Relaxed point defects in ZnO (P63mc)

Each is one defect in a periodic cell, named by the atoms that it adds and removes. Nearby atoms may have rearranged, and its site needn't be the most stable one. Unless it was free, the lattice is the bulk crystal's, which may come from another functional.

One interstitial S atom (O36SZn36, charge +2), loosely relaxed in r2SCAN:
73
Lattice="9.706 0 0 4.853 8.4057 0 0 0 10.4218" pbc="T T T"
Zn 4.875 4.7 0.021
Zn 8.085 4.689 0.017
Zn 11.333 4.65 0.039
Zn 6.484 7.437 0.002
Zn 7.67 0.738 1.83
O 6.286 1.985 1.79
O 12.897 7.304 1.812
O 3.221 1.916 1.95
O 11.272 4.588 2
O 4.853 4.721 1.985
O 8.098 4.651 1.983
O 6.466 7.473 1.972
O 9.709 7.495 1.96
Zn 4.816 0.949 2.6
O 9.417 1.745 2.558
Zn 3.25 3.773 2.602
Zn 6.456 3.769 2.591
Zn 8.099 6.524 2.571
Zn 11.274 6.47 2.572
Zn 4.834 6.582 2.632
Zn 1.84 0.838 2.664
Zn 9.664 3.796 2.735
S 9.168 0.856 3.934
O 7.586 0.679 4.126
O 8.092 6.534 4.535
O 11.283 6.491 4.536
O 4.884 0.932 4.555
O 1.854 0.966 4.63
O 6.551 3.731 4.559
O 3.296 3.768 4.571
O 4.877 6.515 4.622
O 9.779 3.812 4.687
Zn 6.421 1.921 5.207
Zn 4.932 4.649 5.192
Zn 8.122 4.712 5.239
Zn 6.518 7.478 5.206
Zn 9.693 7.472 5.163
Zn 3.398 1.951 5.266
Zn 11.424 4.693 5.253
Zn 12.887 7.232 5.252
Zn 10.109 2.119 5.543
O 9.714 7.47 7.133
O 3.276 1.903 7.22
O 6.523 1.875 7.159
O 4.873 4.667 7.152
O 8.126 4.686 7.199
O 11.367 4.662 7.213
O 6.503 7.48 7.171
O 12.95 7.485 7.174
O 9.774 1.885 7.411
Zn 4.884 0.912 7.759
Zn 8.088 0.918 7.81
Zn 6.493 3.774 7.765
Zn 4.896 6.524 7.755
Zn 8.112 6.55 7.825
Zn 11.298 6.535 7.784
Zn 1.751 0.878 7.869
Zn 3.285 3.764 7.857
Zn 9.732 3.842 7.888
O 4.815 0.906 9.72
O 6.481 3.814 9.726
O 4.902 6.531 9.717
O 11.27 6.486 9.744
O 3.256 3.761 9.82
O 8.1 6.536 9.79
O 1.642 0.916 9.853
O 8.034 0.903 9.894
O 9.698 3.721 9.865
Zn 9.707 1.835 10.062
Zn 6.336 1.973 10.222
Zn 12.941 7.306 10.25
Zn 3.265 1.893 10.408
Zn 9.706 7.475 10.41

One interstitial S atom (O36SZn36, charge +4), loosely relaxed in r2SCAN:
73
Lattice="9.706 0 0 4.853 8.4057 0 0 0 10.4218" pbc="T T T"
Zn 11.334 4.705 0
Zn 9.721 7.497 0.004
Zn 12.879 7.47 0.022
Zn 3.342 1.963 0.134
S 0.557 0.397 1.188
O 6.528 1.904 1.954
O 11.326 4.649 1.967
O 4.897 4.736 1.955
O 8.108 4.678 1.964
O 9.672 7.509 1.973
O 12.895 7.47 2.03
O 9.977 1.617 2.092
O 3.325 1.938 2.082
O 6.306 7.906 2.067
Zn 4.947 0.952 2.611
Zn 3.282 3.836 2.615
Zn 6.468 3.756 2.588
Zn 9.727 3.833 2.619
Zn 11.265 6.516 2.579
Zn 4.696 6.457 2.736
Zn 8.227 6.473 2.653
Zn 7.895 0.861 2.757
Zn 2.099 1.187 3.262
O 6.451 3.75 4.541
O 11.271 6.529 4.536
O 4.839 0.952 4.573
O 9.703 3.709 4.557
O 3.234 3.753 4.576
O 4.842 6.557 4.647
O 8.039 6.587 4.569
O 8.068 0.94 4.661
O 1.623 0.96 5.057
Zn 8.061 4.674 5.133
Zn 6.436 1.919 5.228
Zn 4.862 4.662 5.231
Zn 11.334 4.687 5.194
Zn 12.866 7.437 5.2
Zn 9.71 7.502 5.204
Zn 9.585 1.931 5.317
Zn 6.443 7.373 5.34
Zn 3.463 2.026 5.409
O 8.04 4.668 7.093
O 12.876 7.456 7.141
O 6.389 1.906 7.179
O 4.834 4.635 7.183
O 11.36 4.691 7.153
O 9.722 7.517 7.162
Zn 1.622 0.972 7.301
O 3.256 1.909 7.331
O 9.637 1.895 7.406
O 6.447 7.45 7.425
Zn 7.894 0.859 7.732
Zn 9.702 3.912 7.696
Zn 4.682 6.459 7.748
Zn 8.217 6.476 7.724
Zn 6.455 3.75 7.826
Zn 11.289 6.533 7.831
Zn 4.852 0.925 7.906
Zn 3.22 3.783 7.904
Zn 9.518 2.012 9.566
Zn 6.484 7.312 9.604
O 8.006 0.904 9.731
O 9.719 3.855 9.711
O 4.771 6.544 9.748
O 8.166 6.535 9.733
O 6.484 3.769 9.791
O 11.304 6.551 9.792
O 4.818 0.958 9.861
O 3.228 3.743 9.859
O 1.47 0.912 10.412
Zn 6.458 1.91 10.408
Zn 4.871 4.692 10.408
Zn 8.084 4.692 10.411

One interstitial S atom (O36SZn36, charge -1, atomic moments summing to 0.8 μB), loosely relaxed in r2SCAN:
73
Lattice="9.706 0 0 4.853 8.4057 0 0 0 10.4218" pbc="T T T"
Zn 6.426 7.577 0.02
S 9.308 0.674 1.038
O 11.287 4.619 1.948
O 3.177 1.833 1.97
O 6.437 1.849 1.981
O 8.125 4.603 1.963
O 4.839 4.665 1.954
O 6.574 7.35 2.018
O 9.724 7.432 1.955
Zn 4.811 0.896 2.545
Zn 6.46 3.733 2.549
Zn 3.224 3.72 2.562
Zn 4.889 6.529 2.625
Zn 8.158 6.457 2.625
Zn 1.642 0.814 2.691
Zn 9.708 3.784 2.738
Zn 11.222 6.431 2.702
O 12.866 7.346 2.782
Zn 7.924 0.906 2.884
O 9.723 1.902 2.991
O 4.849 0.886 4.513
O 3.257 3.729 4.54
O 6.488 3.748 4.519
O 4.971 6.445 4.633
O 8.135 6.504 4.583
O 1.757 0.852 4.705
O 9.711 3.834 4.749
O 11.185 6.451 4.701
O 8.015 0.921 4.915
Zn 12.936 7.324 4.982
Zn 9.778 1.869 5.062
Zn 3.314 1.884 5.2
Zn 6.364 1.919 5.155
Zn 4.877 4.619 5.236
Zn 6.528 7.399 5.225
Zn 11.389 4.635 5.284
Zn 8.048 4.68 5.26
Zn 9.677 7.485 5.287
O 12.96 7.363 7.04
O 6.36 1.936 7.099
O 9.78 1.901 7.108
O 3.325 1.9 7.156
O 4.876 4.626 7.2
O 8.047 4.694 7.229
O 11.39 4.668 7.249
O 6.507 7.419 7.185
Zn 8.05 0.911 7.266
O 9.696 7.486 7.265
Zn 1.704 0.91 7.596
Zn 9.71 3.785 7.657
Zn 4.864 6.515 7.728
Zn 11.352 6.556 7.775
Zn 4.883 0.951 7.894
Zn 3.275 3.717 7.864
Zn 6.476 3.706 7.883
Zn 8.087 6.541 7.904
O 7.919 1.009 9.219
O 1.76 0.952 9.547
Zn 9.701 1.926 9.714
O 9.733 3.842 9.667
O 4.881 6.516 9.704
O 3.26 3.744 9.829
O 6.503 3.73 9.847
O 11.384 6.579 9.792
O 4.891 0.954 9.857
O 8.077 6.571 9.861
Zn 12.988 7.621 10.088
Zn 6.593 1.827 10.412
Zn 3.234 1.864 10.416
Zn 4.883 4.697 10.407
Zn 8.12 4.687 10.416
Zn 11.349 4.695 10.4
Zn 9.732 7.479 10.411

One interstitial S atom (O36SZn36, charge +1, atomic moments summing to 0.8 μB), relaxed in r2SCAN:
73
Lattice="9.706 0 0 4.853 8.4057 0 0 0 10.4218" pbc="T T T"
Zn 6.462 7.476 0.005
O 12.589 6.816 1.409
S 13.643 7.93 1.77
O 3.281 1.916 1.959
O 6.471 1.911 1.965
O 9.758 1.903 1.996
O 11.298 4.59 1.958
O 4.911 4.702 1.976
O 8.113 4.678 1.975
O 6.685 7.5 1.998
O 9.763 7.514 1.953
Zn 1.694 0.982 2.604
Zn 4.857 0.963 2.592
Zn 9.702 3.737 2.626
Zn 3.266 3.778 2.566
Zn 6.501 3.751 2.602
Zn 8.236 6.518 2.62
Zn 11.147 6.387 2.679
Zn 5.332 6.368 2.809
Zn 8.034 1.305 2.876
O 3.269 3.769 4.541
O 1.653 0.97 4.572
O 4.876 0.977 4.561
O 6.503 3.776 4.573
O 9.724 3.766 4.588
O 8.143 6.54 4.581
O 11.379 6.577 4.584
O 4.934 6.559 4.671
O 8.1 1.031 4.764
Zn 3.265 1.915 5.214
Zn 4.869 4.648 5.239
Zn 11.363 4.672 5.19
Zn 6.589 7.543 5.248
Zn 9.733 7.531 5.193
Zn 12.998 7.517 5.208
Zn 6.419 1.943 5.281
Zn 9.8 1.926 5.273
Zn 8.118 4.687 5.257
O 11.328 4.626 7.141
O 9.67 7.515 7.141
O 3.241 1.888 7.181
O 6.445 1.902 7.225
O 9.743 1.88 7.22
O 4.862 4.645 7.185
O 8.093 4.678 7.216
O 6.521 7.513 7.189
O 12.946 7.466 7.207
Zn 11.25 6.502 7.631
Zn 8.09 0.987 7.724
Zn 4.931 6.522 7.695
Zn 4.839 0.947 7.834
Zn 3.238 3.744 7.835
Zn 9.71 3.743 7.84
Zn 8.103 6.544 7.841
Zn 1.645 0.954 7.858
Zn 6.478 3.759 7.869
O 11.187 6.471 9.594
O 8.065 0.93 9.716
O 4.909 6.52 9.669
O 1.623 0.942 9.826
O 4.856 0.944 9.8
O 6.477 3.745 9.831
O 9.694 3.709 9.801
O 3.239 3.769 9.803
O 8.08 6.545 9.802
Zn 12.876 7.379 9.782
Zn 9.683 1.843 10.414
Zn 3.245 1.894 10.411
Zn 6.483 1.868 10.4
Zn 4.86 4.706 10.407
Zn 8.106 4.682 10.412
Zn 11.303 4.677 10.404
Zn 9.706 7.481 10.396

One interstitial S atom (O36SZn36, charge +3, atomic moments summing to 0.8 μB), loosely relaxed in r2SCAN:
73
Lattice="9.706 0 0 4.853 8.4057 0 0 0 10.4218" pbc="T T T"
Zn 11.33 4.636 0.039
Zn 4.87 4.696 0.012
Zn 8.086 4.69 0.006
Zn 6.499 7.439 0.03
Zn 7.697 0.772 1.64
O 6.303 1.99 1.775
O 12.918 7.345 1.831
O 3.247 1.921 1.956
O 8.107 4.638 1.975
O 11.288 4.598 2.004
O 4.86 4.715 1.976
O 6.471 7.476 2.006
O 9.714 7.491 1.961
Zn 4.858 0.947 2.579
O 9.375 1.693 2.604
Zn 3.263 3.774 2.602
Zn 6.462 3.763 2.578
Zn 8.115 6.511 2.566
Zn 11.293 6.493 2.56
Zn 4.841 6.558 2.606
Zn 1.925 0.813 2.689
Zn 9.681 3.842 2.721
S 9.108 0.857 3.902
O 7.624 0.746 4.205
O 4.89 0.932 4.544
O 6.534 3.746 4.548
O 8.104 6.522 4.531
O 11.289 6.496 4.529
O 1.825 0.97 4.646
O 3.292 3.776 4.571
O 4.868 6.573 4.597
O 9.756 3.72 4.67
Zn 4.926 4.685 5.177
Zn 8.121 4.697 5.231
Zn 11.394 4.682 5.222
Zn 6.542 7.455 5.228
Zn 9.697 7.473 5.168
Zn 3.413 1.956 5.258
Zn 6.349 1.975 5.26
Zn 12.879 7.144 5.337
Zn 10.235 2.118 5.603
O 4.859 4.683 7.132
O 9.711 7.467 7.132
O 3.251 1.909 7.205
O 6.499 1.875 7.188
O 8.112 4.684 7.182
O 11.343 4.658 7.181
O 6.508 7.478 7.177
O 12.943 7.47 7.224
O 9.758 1.864 7.424
Zn 4.848 0.904 7.764
Zn 8.059 0.913 7.815
Zn 3.269 3.775 7.842
Zn 6.476 3.788 7.76
Zn 4.914 6.525 7.778
Zn 8.114 6.539 7.83
Zn 11.273 6.519 7.81
Zn 1.763 0.86 7.898
Zn 9.71 3.85 7.878
O 4.799 0.904 9.721
O 6.481 3.83 9.715
O 4.922 6.534 9.734
O 3.253 3.765 9.805
O 8.099 6.538 9.793
O 11.268 6.479 9.765
O 1.645 0.912 9.87
O 8.029 0.904 9.922
O 9.697 3.724 9.85
Zn 9.715 1.839 9.996
Zn 6.293 2.003 10.191
Zn 12.949 7.267 10.24
Zn 3.258 1.906 10.413
Zn 9.703 7.475 10.411

One interstitial Ni atom (NiO36Zn36, charge +2, atomic moments summing to 2 μB), loosely relaxed in r2SCAN:
73
Lattice="9.706 0 0 4.853 8.4057 0 0 0 10.4218" pbc="T T T"
Zn 3.252 1.876 0.013
Zn 6.481 1.871 0.014
Zn 4.863 4.674 0.012
Zn 8.076 4.661 0.005
Zn 11.351 4.66 0.005
Zn 9.714 7.497 0.005
Ni 14.554 8.402 0.897
O 9.709 1.762 1.912
O 6.383 7.523 1.913
O 13.025 7.516 1.91
O 3.249 1.873 1.978
O 6.465 1.87 1.98
O 4.854 4.657 1.977
O 8.083 4.664 1.969
O 11.326 4.662 1.969
O 9.704 7.474 1.969
Zn 4.854 0.94 2.629
Zn 3.243 3.73 2.628
Zn 6.46 3.727 2.629
Zn 9.703 3.72 2.581
Zn 8.077 6.538 2.58
Zn 11.327 6.537 2.58
Zn 1.713 0.984 2.73
Zn 7.995 0.976 2.734
Zn 4.849 6.429 2.732
O 9.71 3.707 4.54
O 8.066 6.554 4.539
O 11.356 6.556 4.539
O 4.863 0.956 4.59
O 3.259 3.732 4.589
O 6.457 3.726 4.592
O 1.631 0.941 4.654
O 8.096 0.936 4.657
O 4.859 6.539 4.656
Zn 8.088 4.669 5.141
Zn 11.333 4.67 5.139
Zn 9.711 7.479 5.14
Zn 3.266 1.885 5.269
Zn 6.464 1.878 5.275
Zn 9.717 1.877 5.272
Zn 4.86 4.655 5.274
Zn 6.484 7.475 5.272
Zn 12.943 7.47 5.277
O 8.068 4.655 7.114
O 11.344 4.654 7.111
O 9.704 7.492 7.111
O 3.23 1.861 7.244
O 4.855 4.681 7.249
O 6.485 1.857 7.25
O 9.708 1.866 7.256
O 6.473 7.47 7.256
O 12.942 7.468 7.262
Zn 9.705 3.783 7.703
Zn 8.131 6.508 7.706
Zn 11.277 6.507 7.7
Zn 1.623 0.933 7.843
Zn 4.854 0.918 7.823
Zn 3.226 3.738 7.821
Zn 6.48 3.736 7.824
Zn 4.857 6.535 7.848
Zn 8.092 0.932 7.852
O 9.711 3.884 9.691
O 8.22 6.465 9.692
O 11.2 6.464 9.687
O 4.864 0.939 9.804
O 3.247 3.74 9.803
O 6.475 3.735 9.805
O 1.555 0.897 9.896
O 8.181 0.887 9.911
O 4.864 6.636 9.908
Zn 9.727 2.126 10.247
Zn 12.725 7.339 10.231
Zn 6.707 7.359 10.248

One interstitial Ni atom (NiO36Zn36, charge +4), loosely relaxed in r2SCAN:
73
Lattice="9.706 0 0 4.853 8.4057 0 0 0 10.4218" pbc="T T T"
Zn 3.23 1.827 0.046
Zn 4.862 4.556 0.023
Zn 8.057 4.674 0.018
Zn 11.363 4.674 0.022
Zn 9.71 7.5 0.018
Zn 6.496 1.814 0.054
Ni 9.704 0.066 0.848
O 9.715 1.85 1.94
O 6.255 7.613 1.864
O 13.149 7.606 1.854
O 3.239 1.869 2.002
O 6.478 1.867 2.009
O 4.855 4.651 1.986
O 8.076 4.712 1.986
O 11.339 4.7 1.988
O 9.709 7.509 1.988
Zn 3.246 3.728 2.639
Zn 6.469 3.73 2.635
Zn 9.706 3.788 2.623
Zn 8.115 6.561 2.609
Zn 11.317 6.566 2.59
Zn 4.856 0.976 2.677
Zn 4.853 6.419 2.747
Zn 1.69 1.026 2.767
Zn 8.033 1.024 2.769
O 8.055 6.572 4.547
O 11.365 6.576 4.536
O 4.855 0.968 4.64
O 3.245 3.713 4.606
O 6.464 3.716 4.601
O 9.711 3.736 4.571
O 1.609 0.946 4.685
O 8.106 0.946 4.688
O 4.849 6.523 4.671
Zn 8.07 4.68 5.163
Zn 11.348 4.689 5.156
Zn 9.711 7.486 5.162
Zn 3.239 1.871 5.312
Zn 6.467 1.873 5.307
Zn 9.71 1.9 5.315
Zn 4.853 4.628 5.258
Zn 6.463 7.477 5.282
Zn 12.949 7.479 5.299
O 8.058 4.666 7.129
O 11.347 4.665 7.119
O 9.701 7.481 7.127
O 4.85 4.617 7.236
O 3.199 1.827 7.295
O 6.509 1.823 7.292
O 9.709 1.883 7.301
O 6.458 7.461 7.268
O 12.951 7.456 7.289
Zn 9.701 3.805 7.713
Zn 8.123 6.516 7.731
Zn 11.274 6.512 7.728
Zn 4.852 0.909 7.835
Zn 3.206 3.716 7.828
Zn 6.489 3.71 7.832
Zn 4.858 6.469 7.808
Zn 1.588 0.907 7.885
Zn 8.123 0.911 7.881
O 9.709 3.944 9.69
O 8.208 6.483 9.713
O 11.203 6.48 9.712
O 4.86 0.939 9.815
O 3.212 3.684 9.808
O 6.505 3.671 9.813
O 4.86 6.486 9.838
O 1.429 0.831 10.014
O 8.291 0.826 10.016
Zn 12.795 7.234 10.227
Zn 9.716 2.23 10.319
Zn 6.63 7.244 10.259

One interstitial Ni atom (NiO36Zn36), loosely relaxed in r2SCAN:
73
Lattice="9.706 0 0 4.853 8.4057 0 0 0 10.4218" pbc="T T T"
Ni 0.551 0.307 1.783
O 9.445 1.954 1.814
O 6.419 7.183 1.806
O 6.471 1.872 1.955
O 3.408 1.965 1.955
O 11.289 4.617 1.97
O 4.858 4.662 1.955
O 8.087 4.665 1.96
O 12.803 7.388 1.955
O 9.648 7.463 1.968
Zn 4.931 0.901 2.591
Zn 7.994 0.86 2.63
Zn 6.471 3.733 2.564
Zn 9.67 3.708 2.591
Zn 3.249 3.814 2.593
Zn 4.747 6.485 2.631
Zn 8.052 6.515 2.589
Zn 11.212 6.469 2.601
Zn 2.068 1.194 3.017
O 6.467 3.732 4.548
O 4.862 0.928 4.567
O 8.069 0.911 4.593
O 3.238 3.743 4.569
O 9.703 3.716 4.562
O 4.827 6.53 4.593
O 8.073 6.541 4.561
O 11.283 6.51 4.571
O 1.712 0.987 4.856
Zn 6.476 1.88 5.204
Zn 9.672 1.861 5.203
Zn 4.869 4.666 5.204
Zn 8.085 4.665 5.177
Zn 11.317 4.65 5.208
Zn 6.452 7.442 5.201
Zn 12.895 7.443 5.198
Zn 9.689 7.471 5.208
Zn 3.389 1.954 5.348
O 8.078 4.661 7.145
O 6.454 1.874 7.166
O 9.678 1.863 7.172
O 4.852 4.649 7.166
O 11.325 4.66 7.174
O 6.454 7.445 7.169
O 12.902 7.448 7.159
O 9.699 7.475 7.173
O 3.289 1.897 7.267
Zn 1.628 0.935 7.703
Zn 8.06 0.91 7.764
Zn 6.469 3.733 7.815
Zn 9.694 3.735 7.774
Zn 4.819 6.521 7.763
Zn 8.083 6.523 7.772
Zn 11.296 6.521 7.825
Zn 4.882 0.914 7.859
Zn 3.234 3.767 7.859
O 8.063 0.911 9.722
O 1.659 0.959 9.668
O 9.706 3.76 9.738
O 4.821 6.526 9.721
O 8.111 6.523 9.735
O 4.868 0.93 9.818
O 3.241 3.749 9.819
O 6.481 3.741 9.781
O 11.309 6.527 9.788
Zn 9.708 1.872 10.26
Zn 6.477 7.471 10.256
Zn 3.23 1.864 10.404
Zn 6.498 1.875 10.409
Zn 4.875 4.69 10.408
Zn 8.098 4.675 10.414
Zn 11.316 4.666 10.414
Zn 9.7 7.464 10.412
Zn 12.941 7.47 10.406

One interstitial Ni atom (NiO36Zn36, charge +1, atomic moments summing to 1 μB), loosely relaxed in r2SCAN:
73
Lattice="9.706 0 0 4.853 8.4057 0 0 0 10.4218" pbc="T T T"
Ni 0.608 0.34 1.812
O 9.509 1.936 1.824
O 6.435 7.251 1.813
O 3.367 1.94 1.935
O 6.465 1.885 1.939
O 4.867 4.649 1.938
O 11.301 4.632 1.964
O 8.086 4.664 1.953
O 12.874 7.429 1.965
O 9.667 7.465 1.963
Zn 4.929 0.907 2.575
Zn 7.952 0.891 2.633
Zn 6.476 3.735 2.575
Zn 9.679 3.737 2.591
Zn 3.253 3.808 2.576
Zn 4.751 6.433 2.633
Zn 8.081 6.508 2.589
Zn 11.25 6.49 2.588
Zn 2.145 1.236 3.119
O 6.463 3.73 4.548
O 4.84 0.936 4.553
O 8.083 0.922 4.577
O 3.232 3.722 4.554
O 9.705 3.711 4.555
O 4.841 6.537 4.576
O 8.068 6.547 4.552
O 11.297 6.52 4.555
O 1.686 0.973 4.887
Zn 6.468 1.874 5.2
Zn 4.858 4.662 5.199
Zn 8.083 4.667 5.169
Zn 11.32 4.659 5.2
Zn 12.906 7.45 5.197
Zn 9.696 7.472 5.198
Zn 9.659 1.88 5.254
Zn 6.459 7.424 5.252
Zn 3.392 1.958 5.4
O 8.074 4.658 7.133
O 6.449 1.865 7.158
O 9.675 1.865 7.213
O 4.841 4.65 7.157
O 11.323 4.662 7.162
O 6.457 7.442 7.211
O 9.701 7.471 7.16
O 12.908 7.451 7.154
O 3.267 1.884 7.305
Zn 1.611 0.927 7.749
Zn 8.05 0.905 7.767
Zn 6.464 3.73 7.787
Zn 9.693 3.753 7.769
Zn 4.812 6.516 7.765
Zn 8.101 6.512 7.766
Zn 11.299 6.522 7.808
Zn 4.88 0.902 7.852
Zn 3.224 3.771 7.853
O 1.613 0.931 9.736
O 8.05 0.903 9.737
O 9.7 3.771 9.74
O 4.808 6.516 9.734
O 8.118 6.511 9.737
O 4.854 0.922 9.813
O 3.227 3.739 9.814
O 6.473 3.736 9.76
O 11.307 6.526 9.778
Zn 9.662 1.898 10.208
Zn 6.476 7.417 10.2
Zn 3.219 1.856 10.374
Zn 6.473 1.876 10.388
Zn 4.863 4.666 10.388
Zn 8.082 4.665 10.405
Zn 11.313 4.67 10.406
Zn 9.702 7.459 10.405
Zn 12.922 7.458 10.395

One interstitial P atom (O36PZn36, charge -1), loosely relaxed in r2SCAN:
73
Lattice="9.706 0 0 4.853 8.4057 0 0 0 10.4218" pbc="T T T"
Zn 4.772 4.627 0.047
Zn 8.052 4.627 0.004
Zn 6.416 7.461 0.005
Zn 9.681 7.465 0.027
Zn 3.006 1.802 0.096
Zn 11.149 4.525 0.097
O 10.773 2.493 0.87
O 6.431 1.873 1.961
O 4.802 4.644 2.015
O 8.048 4.699 1.984
O 6.497 7.391 1.983
O 12.926 7.44 1.961
O 9.718 7.477 2.005
O 3.349 1.788 2.08
O 11.307 4.807 2.088
P 9.948 1.991 2.185
Zn 8.05 0.919 2.46
Zn 3.141 3.682 2.565
Zn 6.445 3.729 2.582
Zn 4.836 6.526 2.582
Zn 8.12 6.532 2.583
Zn 4.927 0.901 2.681
Zn 11.337 6.619 2.681
Zn 1.886 0.715 2.911
Zn 9.666 4.044 2.913
O 8.131 0.959 4.532
O 4.918 0.914 4.647
O 3.235 3.734 4.562
O 6.443 3.732 4.568
O 4.836 6.517 4.569
O 8.123 6.549 4.562
O 11.341 6.602 4.648
O 1.751 0.844 4.899
O 9.703 3.882 4.9
Zn 9.782 1.902 5.104
Zn 6.535 1.874 5.213
Zn 4.831 4.659 5.226
Zn 12.978 7.525 5.212
Zn 3.356 1.922 5.263
Zn 7.976 4.721 5.253
Zn 11.431 4.747 5.263
Zn 6.468 7.332 5.256
Zn 9.704 7.469 5.296
O 9.668 1.843 7.143
O 3.274 1.893 7.212
O 6.426 1.86 7.189
O 4.794 4.637 7.195
O 7.954 4.7 7.189
O 11.364 4.692 7.212
O 6.433 7.338 7.192
O 12.911 7.439 7.188
O 9.673 7.455 7.26
Zn 1.645 0.858 7.56
Zn 9.655 3.793 7.557
Zn 8.039 0.906 7.741
Zn 4.822 0.922 7.902
Zn 3.197 3.714 7.921
Zn 6.405 3.72 7.853
Zn 4.805 6.49 7.853
Zn 8.059 6.517 7.913
Zn 11.296 6.518 7.899
O 1.63 0.747 9.501
O 9.554 3.851 9.497
O 8.013 0.899 9.731
Zn 9.703 1.874 9.802
O 6.4 3.719 9.819
O 4.798 6.49 9.819
O 4.758 0.933 9.857
O 3.162 3.701 9.867
O 8.058 6.521 9.863
O 11.272 6.469 9.856
Zn 6.403 1.846 10.415
Zn 12.888 7.438 10.414

One interstitial P atom (O36PZn36, charge +1), loosely relaxed in r2SCAN:
73
Lattice="9.706 0 0 4.853 8.4057 0 0 0 10.4218" pbc="T T T"
P 9.826 0.978 1.674
O 3.595 1.943 1.917
O 11.364 4.725 1.946
O 12.779 7.354 1.896
O 6.032 8.066 1.874
O 6.609 1.858 1.959
O 8.126 4.604 1.959
O 4.941 4.747 1.957
O 9.607 7.465 1.958
O 10.692 2.206 2.184
Zn 3.285 3.8 2.52
Zn 5.072 0.888 2.578
Zn 6.471 3.705 2.586
Zn 11.227 6.514 2.613
Zn 4.724 6.564 2.568
Zn 9.783 3.841 2.671
Zn 8.267 6.351 2.693
Zn 7.978 0.774 2.826
Zn 2.361 1.018 3.011
O 4.819 0.89 4.538
O 3.22 3.749 4.51
O 4.812 6.543 4.519
O 6.43 3.737 4.554
O 9.648 3.71 4.616
O 8.027 6.508 4.571
O 11.219 6.502 4.575
O 1.699 0.899 4.78
O 7.996 0.878 4.756
Zn 9.692 1.822 5.178
Zn 6.383 1.898 5.22
Zn 11.308 4.63 5.199
Zn 4.825 4.685 5.192
Zn 12.869 7.363 5.212
Zn 3.349 1.969 5.293
Zn 8.029 4.628 5.262
Zn 6.407 7.398 5.254
Zn 9.649 7.467 5.267
O 9.673 1.817 7.168
O 3.287 1.897 7.2
O 6.384 1.875 7.158
O 8.047 4.643 7.211
O 11.302 4.614 7.155
O 4.832 4.661 7.156
O 6.437 7.398 7.201
O 9.642 7.438 7.215
O 12.88 7.358 7.154
Zn 1.658 0.909 7.624
Zn 7.993 0.858 7.611
Zn 3.224 3.749 7.84
Zn 6.42 3.711 7.83
Zn 9.679 3.701 7.754
Zn 4.799 6.508 7.83
Zn 11.257 6.468 7.811
Zn 4.839 0.895 7.865
Zn 8.046 6.492 7.867
O 7.931 0.831 9.554
O 1.766 0.925 9.575
O 9.685 3.646 9.736
O 4.863 0.891 9.814
O 6.452 3.705 9.799
O 3.246 3.751 9.801
O 11.235 6.451 9.766
O 4.821 6.556 9.803
O 8.029 6.486 9.859
Zn 9.663 1.701 9.952
Zn 12.833 7.444 10.345
Zn 6.444 7.529 10.279
Zn 6.491 1.827 10.393
Zn 3.257 1.875 10.393
Zn 8.096 4.587 10.386
Zn 11.283 4.591 10.409
Zn 4.863 4.683 10.405
Zn 9.672 7.438 10.389

One interstitial P atom (O36PZn36, charge +3), loosely relaxed in r2SCAN:
73
Lattice="9.706 0 0 4.853 8.4057 0 0 0 10.4218" pbc="T T T"
Zn 6.465 1.861 0.002
Zn 9.708 7.427 0.015
Zn 12.909 7.438 0.011
Zn 11.288 4.63 0.069
Zn 6.451 7.387 0.138
P 1.55 2.114 1.196
O 6.458 1.833 1.974
O 4.807 4.596 1.964
O 8.1 4.568 1.955
O 9.641 7.499 1.981
O 12.965 7.5 1.976
O 2.843 1.786 2.111
O 11.309 4.791 2.08
O 6.466 7.332 2.1
O 10.034 1.718 2.172
Zn 4.859 0.908 2.606
Zn 8.09 0.924 2.581
Zn 6.444 3.715 2.579
Zn 8.129 6.416 2.608
Zn 4.782 6.45 2.615
Zn 11.308 6.663 2.615
Zn 3.201 3.848 2.699
Zn 9.712 3.865 2.715
Zn 1.659 0.423 3.237
O 6.447 3.747 4.536
O 4.78 0.964 4.56
O 8.109 0.965 4.554
O 3.216 3.746 4.636
O 9.696 3.747 4.65
O 4.833 6.543 4.583
O 8.076 6.539 4.575
O 11.304 6.616 4.573
O 1.61 0.902 5.067
Zn 6.45 1.883 5.122
Zn 4.863 4.676 5.216
Zn 8.035 4.672 5.205
Zn 11.317 4.766 5.172
Zn 9.676 7.483 5.207
Zn 12.934 7.487 5.203
Zn 9.611 1.931 5.299
Zn 3.304 1.952 5.332
Zn 6.458 7.209 5.39
O 6.436 1.894 7.095
O 11.308 4.718 7.12
O 4.873 4.705 7.172
O 8 4.712 7.158
O 9.674 7.428 7.175
O 12.93 7.43 7.17
Zn 1.601 0.899 7.312
O 6.447 7.417 7.324
O 3.245 1.897 7.417
O 9.651 1.894 7.402
Zn 4.945 0.851 7.746
Zn 7.928 0.852 7.729
Zn 3.22 3.902 7.741
Zn 9.665 3.919 7.689
Zn 6.44 3.725 7.822
Zn 11.304 6.538 7.847
Zn 4.8 6.523 7.906
Zn 8.09 6.523 7.909
Zn 9.56 1.943 9.585
O 8.019 0.874 9.733
Zn 3.368 1.933 9.691
O 3.229 3.818 9.723
O 9.659 3.837 9.667
O 4.899 0.864 9.75
O 6.445 3.707 9.79
O 11.309 6.49 9.813
O 4.854 6.556 9.861
O 8.05 6.555 9.865
O 1.578 1.038 10.374
Zn 4.853 4.669 10.417
Zn 8.049 4.659 10.404
